Relaxed structures: Pnma SrCaSi(001) on C2/m MgV2O6(001)

2 cells of SrCaSi(001) on 5 of MgV2O6(001), with [110] along [100]; the film is strained by +4.2% and −2.9% in the plane and −0.3% along its normal. The learned potential PET-MAD placed the film on the substrate, for up to three pairs of terminations. DFT then relaxed up to 6 Å on each side of the interface, with the rest of the substrate held and the rest of the film rigid, and the same atoms of each slab alone.

The interface (20 Ca, 15 Mg, 90 O, 20 Si, 20 Sr and 30 V atoms), relaxed in r2SCAN+rVV10:
195
Lattice="0 9.2424 0 -8.672 4.6212 0 0 0 53.76" pbc="T T F"
O -1.734 1.05 6.733
O -6.937 5.671 6.733
O -3.468 5.671 6.733
O -8.671 10.292 6.733
O -5.202 10.292 6.733
V -8.669 5.907 7.38
V -5.2 5.907 7.38
V -1.731 5.907 7.38
V -6.934 10.528 7.38
V -3.466 10.528 7.38
O -3.464 2.837 7.858
O -8.668 7.458 7.858
O -5.199 7.458 7.858
O -1.73 7.458 7.858
O -6.933 12.08 7.858
O -8.669 4.99 8.78
O -5.2 4.99 8.78
O -1.731 4.99 8.78
O -6.934 9.611 8.78
O -3.466 9.611 8.78
Mg -6.941 3.938 9.543
Mg -3.472 3.938 9.543
Mg -0.003 3.938 9.543
Mg -5.207 8.56 9.543
Mg -1.738 8.56 9.543
O -5.202 2.803 10.247
O -1.733 2.803 10.247
O -6.936 7.424 10.247
O -3.468 7.424 10.247
O -8.671 12.045 10.247
O -6.936 4.976 11.285
O -3.467 4.976 11.285
O -8.671 9.597 11.285
O -5.202 9.597 11.285
O -1.733 9.597 11.285
V -1.733 1.974 11.691
V -6.936 6.595 11.691
V -3.467 6.595 11.691
V -8.67 11.216 11.691
V -5.202 11.216 11.691
O -3.469 2.224 12.236
O 0 2.224 12.236
O -5.203 6.846 12.236
O -1.734 6.846 12.236
O -6.938 11.467 12.236
O -5.203 3.664 12.985
O -1.734 3.664 12.985
O -6.938 8.285 12.985
O -3.469 8.285 12.985
O 0 8.285 12.985
V -6.938 3.927 13.519
V -3.469 3.927 13.519
V 0 3.927 13.519
V -5.203 8.548 13.519
V -1.734 8.548 13.519
O -1.734 0.936 13.915
O -6.938 5.557 13.915
O -3.469 5.557 13.915
O 0 5.557 13.915
O -5.203 10.178 13.915
O -3.469 3.097 14.976
O 0 3.097 14.976
O -5.203 7.718 14.976
O -1.734 7.718 14.976
O -6.938 12.339 14.976
Mg -1.734 1.963 15.649
Mg -6.938 6.584 15.649
Mg -3.469 6.584 15.649
Mg 0 6.584 15.649
Mg -5.203 11.205 15.649
O 0 0.829 16.323
O -5.203 5.45 16.323
O -1.734 5.45 16.323
O -6.938 10.071 16.323
O -3.469 10.071 16.323
O -5.203 2.989 17.384
O -1.734 2.989 17.384
O -6.938 7.611 17.384
O -3.469 7.611 17.384
O 0 7.611 17.384
V -5.203 4.62 17.78
V -1.734 4.62 17.78
V -6.938 9.241 17.78
V -3.469 9.241 17.78
V 0 9.241 17.78
O -6.938 4.883 18.314
O -3.469 4.883 18.314
O 0 4.883 18.314
O -5.203 9.504 18.314
O -1.734 9.504 18.314
O 0 1.701 19.063
O -5.203 6.322 19.063
O -1.734 6.322 19.063
O -6.938 10.943 19.063
O -3.469 10.943 19.063
V -5.227 11.435 19.348
V -1.731 2.038 19.471
V -6.954 6.612 19.507
V -3.438 6.633 19.48
V -8.655 11.281 19.513
O -5.18 3.746 19.938
O -1.765 3.65 19.903
O -3.508 8.267 19.861
O -6.886 8.237 19.96
O -8.656 12.882 19.986
O -7.002 5.765 21.012
O -3.366 5.836 20.988
O -0.067 5.822 21.041
O -1.714 1.203 21.063
Mg -3.519 9.729 21.105
O -5.268 10.72 21.225
Mg -5.162 5.12 21.441
Mg -1.687 4.723 21.523
Mg -0.04 0.223 21.602
Mg -7.331 9.197 21.568
O -0.133 3.489 22.38
O -3.361 8.464 22.649
O -5.521 3.832 22.898
O -5.239 6.483 23.021
O -0.262 7.952 23.008
V -5.651 11.196 22.978
O -2.8 4.183 23.068
O -6.094 9.167 23.155
V -4.772 8.03 23.446
O -8.592 5.744 23.515
V -0.07 2.77 23.928
V -4.028 3.359 23.944
O -4.019 10.803 23.917
V -8.173 11.525 24.09
O -8.585 9.86 24.189
Sr -2.048 9.503 24.456
Sr -6.419 5.26 24.729
O -6.455 11.62 24.879
O -1.447 2.764 25.011
Ca -1.94 5.061 25.056
O -7.452 7.418 25.125
O -4.51 8.128 25.161
O -4.134 4.159 25.533
Ca -6.555 9.376 25.525
Si -0.738 7.472 26.319
Ca -3.745 7.562 27.134
Ca -6.648 12.304 27.074
Sr -0.198 2.245 27.29
Si -0.143 5.594 27.71
Sr -3.441 3.95 28.058
Si -6.06 5.747 28.214
Si -3.131 10.083 28.364
Sr -0.92 8.19 29.52
Sr -5.89 10.254 29.636
Si -2.036 1.978 30.213
Si -6.372 4.288 30.213
Ca -0.439 4.617 30.511
Ca -4.775 6.928 30.511
Ca -3.846 3.719 31.854
Ca -8.182 6.03 31.854
Si -2.253 6.356 32.15
Si -6.589 8.667 32.15
Sr -3.108 9.519 32.805
Sr -7.444 11.829 32.805
Sr -0.945 3.741 34.101
Sr -5.281 6.052 34.101
Si -0.086 0.584 34.754
Si -4.422 2.894 34.754
Ca -1.678 7.182 35.05
Ca -6.014 9.493 35.05
Ca -2.609 10.392 36.397
Ca -6.945 12.702 36.397
Si -4.205 7.753 36.693
Si -8.541 10.064 36.693
Sr -3.341 4.597 37.345
Sr -7.678 6.908 37.345
Sr -1.173 8.061 38.644
Sr -5.508 10.371 38.644
Si -2.036 1.978 39.294
Si -6.372 4.288 39.294
Ca -0.439 4.617 39.592
Ca -4.775 6.928 39.592
Ca -3.846 3.719 40.935
Ca -8.182 6.03 40.935
Si -2.253 6.356 41.231
Si -6.589 8.667 41.231
Sr -3.144 9.483 41.89
Sr -7.48 11.793 41.89
Sr -0.978 3.679 43.177
Sr -5.314 5.989 43.177
Si -0.034 0.611 43.953
Si -4.37 2.921 43.953
Ca -1.647 7.245 44.098
Ca -5.983 9.556 44.098
Si -4.267 7.681 45.559
Si -8.603 9.991 45.559
Ca -2.719 10.209 45.561
Ca -7.055 12.519 45.561
Sr -3.027 5.002 46.361
Sr -7.363 7.312 46.361

The strained slab of Pnma SrCaSi(001) alone (20 Ca, 20 Si and 20 Sr atoms), relaxed in r2SCAN+rVV10:
60
Lattice="0 9.2424 0 -8.672 4.6212 0 0 0 34.56" pbc="T T F"
Sr -1.238 2.632 6.639
Sr -5.575 4.942 6.636
Ca -1.548 6.672 7.444
Ca -5.883 8.983 7.444
Si -4.329 11.512 7.444
Si -8.665 13.822 7.444
Ca -2.615 9.642 8.908
Ca -6.95 11.952 8.908
Si -4.233 7.032 9.053
Si -8.569 9.342 9.053
Sr -3.278 3.968 9.823
Sr -7.614 6.277 9.822
Sr -1.115 7.399 11.118
Sr -5.452 9.709 11.118
Si -2.013 1.281 11.776
Si -6.349 3.591 11.776
Ca -0.417 3.92 12.074
Ca -4.753 6.231 12.074
Ca -3.824 3.022 13.416
Ca -8.16 5.333 13.416
Si -2.231 5.659 13.713
Si -6.567 7.97 13.713
Sr -3.085 8.822 14.367
Sr -7.421 11.132 14.367
Sr -0.923 3.045 15.664
Sr -5.259 5.355 15.664
Si -0.064 9.129 16.317
Si -4.4 11.44 16.317
Ca -1.655 6.485 16.613
Ca -5.992 8.796 16.613
Ca -2.586 9.695 17.959
Ca -6.922 12.005 17.959
Si -4.183 7.056 18.255
Si -8.518 9.367 18.255
Sr -3.319 3.9 18.907
Sr -7.655 6.211 18.907
Sr -1.15 7.364 20.206
Sr -5.486 9.675 20.206
Si -2.013 1.281 20.857
Si -6.349 3.591 20.857
Ca -0.417 3.92 21.155
Ca -4.753 6.231 21.155
Ca -3.824 3.022 22.497
Ca -8.16 5.333 22.497
Si -2.231 5.659 22.794
Si -6.567 7.97 22.794
Sr -3.121 8.786 23.453
Sr -7.457 11.097 23.453
Sr -0.955 2.982 24.74
Sr -5.291 5.292 24.74
Si -0.011 9.156 25.516
Si -4.347 11.467 25.516
Ca -1.624 6.548 25.66
Ca -5.96 8.859 25.66
Si -4.245 6.984 27.122
Si -8.581 9.294 27.122
Ca -2.697 9.512 27.123
Ca -7.033 11.822 27.123
Sr -3.005 4.305 27.924
Sr -7.341 6.615 27.924
